Relaxed crystal structures

LiBeAlO3 (P63mc), relaxed in r2SCAN:
{"group": "P6_3mc", "cell": {"a": 2.765, "c": 13.856}, "sites": [["Al", "2a", 0, 0, 0.0747], ["Be", "2b", "1/3", "2/3", 0.7636], ["Li", "2b", "1/3", "2/3", 0.4043], ["O", "2b", "1/3", "2/3", 0.0005], ["O", "2b", "1/3", "2/3", 0.6459], ["O", "2a", 0, 0, 0.304]]}

LiBe3AlO5 (P63mc), relaxed in r2SCAN:
{"group": "P6_3mc", "cell": {"a": 2.737, "c": 22.57}, "sites": [["Al", "2a", 0, 0, 0.0458], ["Be", "2b", "1/3", "2/3", 0.6623], ["Be", "2a", 0, 0, 0.2583], ["Be", "2b", "1/3", "2/3", 0.8543], ["Li", "2b", "1/3", "2/3", 0.4411], ["O", "2b", "1/3", "2/3", -0.0001], ["O", "2b", "1/3", "2/3", 0.5897], ["O", "2a", 0, 0, 0.1854], ["O", "2b", "1/3", "2/3", 0.7816], ["O", "2a", 0, 0, 0.3793]]}

LiBe3AlO5 (R3m), relaxed in r2SCAN:
{"group": "R3m", "cell": {"a": 2.737, "c": 33.86}, "sites": [["Al", "3a", 0, 0, 0.3639], ["Be", "3a", 0, 0, 0.775], ["Be", "3a", 0, 0, 0.1723], ["Be", "3a", 0, 0, 0.9029], ["Li", "3a", 0, 0, 0.6274], ["O", "3a", 0, 0, 0], ["O", "3a", 0, 0, 0.7266], ["O", "3a", 0, 0, 0.1237], ["O", "3a", 0, 0, 0.8545], ["O", "3a", 0, 0, 0.253]]}
